Relaxed structures: Ru2Si on CdS(0001)

The contact is strained to fit the semiconductor's face, in one or more orientations, and the learned potential PET-MAD chose the terminations. DFT then relaxed each cell, with the semiconductor's middle held.

A periodic cell with two interfaces (Cd28Ru48S34Si26), relaxed in r2SCAN:
136
Lattice="8.3407 0 0 -4.1703 7.2232 0 4.2016 -1.2327 42.6485" pbc="T T T"
S 0 2.408 1.277
S 4.17 2.408 1.277
S -2.085 6.019 1.277
S 2.085 6.019 1.277
Cd 4.17 0 2.111
Cd 8.341 0 2.111
Cd 2.085 3.612 2.111
Cd 6.255 3.612 2.111
S 4.17 0 4.666
S 8.341 0 4.666
S 2.085 3.612 4.666
S 6.255 3.612 4.666
Cd 0 2.408 5.5
Cd 4.17 2.408 5.5
Cd -2.085 6.019 5.5
Cd 2.085 6.019 5.5
S 2.088 6.024 8.021
S -2.085 6.056 8.016
S 0.081 2.46 8.106
S 4.093 2.462 8.105
Cd 6.259 3.622 8.404
Cd 4.245 0.054 9.024
Cd 8.275 0.053 9.024
Cd 2.088 3.755 9.217
S 2.095 0.608 10.623
S 6.258 0.137 11.043
S -0.172 4.776 11.54
S 4.341 4.779 11.542
Si 2.088 2.267 12.01
Ru 2.086 4.652 12.053
Si 6.266 1.867 12.294
Ru 2.086 0.061 12.95
Ru 0.005 2.938 12.951
Ru 4.181 2.945 12.952
Ru -0.112 5.594 13.682
Ru 4.277 5.593 13.686
Si 4.26 0.722 14.077
Si 8.26 0.719 14.082
Si 2.083 4.488 14.466
Si 6.257 4.469 14.501
Ru 2.09 1.972 14.678
Ru 6.258 2.044 14.673
Ru 2.088 6.677 15.386
Ru 0.061 3.558 15.54
Ru 4.105 3.557 15.538
Ru -2.09 6.634 15.51
Ru 4.186 0.943 16.44
Ru 8.335 0.949 16.442
Si 0.005 5.729 16.552
Si 4.166 5.731 16.553
Si 2.094 2.173 17.097
Si 6.257 2.163 17.12
Ru 2.091 4.602 17.261
Ru 6.259 4.577 17.255
Ru 2.094 -0.009 18.114
Ru 6.265 -0.042 18.053
Ru 0.017 3.053 18.172
Ru 4.163 3.054 18.172
Ru -0.01 5.67 18.978
Ru 4.182 5.667 18.979
Si 4.19 0.869 19.167
Si 8.332 0.866 19.169
Si 2.085 4.475 19.676
Si 6.26 4.478 19.699
Ru 6.259 2.044 19.849
Ru 2.088 2.043 19.884
Ru 2.087 -0.573 20.717
Ru 6.259 -0.573 20.684
Ru 0.007 3.605 20.786
Ru 4.172 3.605 20.784
Ru 4.175 0.993 21.584
Ru 8.344 0.996 21.584
Si 0.006 5.78 21.801
Si 4.169 5.782 21.798
Si 2.089 2.165 22.286
Si 6.253 2.169 22.266
Ru 2.09 4.58 22.516
Ru 6.259 4.573 22.524
Ru 2.085 -0.014 23.294
Ru 6.256 -0.01 23.285
Ru 4.162 3.04 23.404
Ru 8.336 3.037 23.402
Ru 0.001 5.662 24.225
Ru 4.172 5.662 24.223
Si 4.174 0.839 24.421
Si 8.343 0.838 24.424
Si 2.089 4.578 24.936
Si 6.26 4.581 24.944
Ru 2.082 2.158 24.97
Ru 6.253 2.162 24.966
Ru 6.267 -0.441 25.909
Ru 10.438 -0.44 25.917
Ru 4.175 3.636 26.101
Ru 8.349 3.637 26.102
Ru 4.176 1.081 26.767
Ru 8.344 1.08 26.77
Si 0.007 5.803 26.925
Si 4.178 5.803 26.926
Si 2.094 2.667 27.236
Si 6.265 2.666 27.234
Ru 6.265 4.849 27.887
Ru 2.096 4.853 27.885
S 6.252 0.55 28.058
S 2.082 0.559 28.064
S 2.125 4.723 30.205
S 6.297 4.723 30.207
S 4.189 1.238 30.463
S 8.358 1.237 30.464
Cd 0.042 6.06 31.112
Cd 4.212 6.059 31.111
Cd 2.104 2.303 31.321
Cd 6.274 2.304 31.323
S 0.033 5.96 33.695
S 4.203 5.96 33.694
S 2.111 2.389 33.855
S 6.282 2.389 33.856
Cd 4.195 1.137 34.58
Cd 8.365 1.137 34.579
Cd 2.116 4.809 34.602
Cd 6.287 4.809 34.602
S 4.202 1.175 37.148
S 8.372 1.175 37.148
S 2.116 4.787 37.148
S 6.287 4.787 37.148
Cd 2.116 2.379 37.982
Cd 6.287 2.379 37.982
Cd 0.031 5.991 37.982
Cd 4.202 5.991 37.982
S 2.116 2.379 40.537
S 6.287 2.379 40.537
S 0.031 5.991 40.537
S 4.202 5.991 40.537
Cd 4.202 1.175 41.371
Cd 8.372 1.175 41.371
Cd 2.116 4.787 41.371
Cd 6.287 4.787 41.371
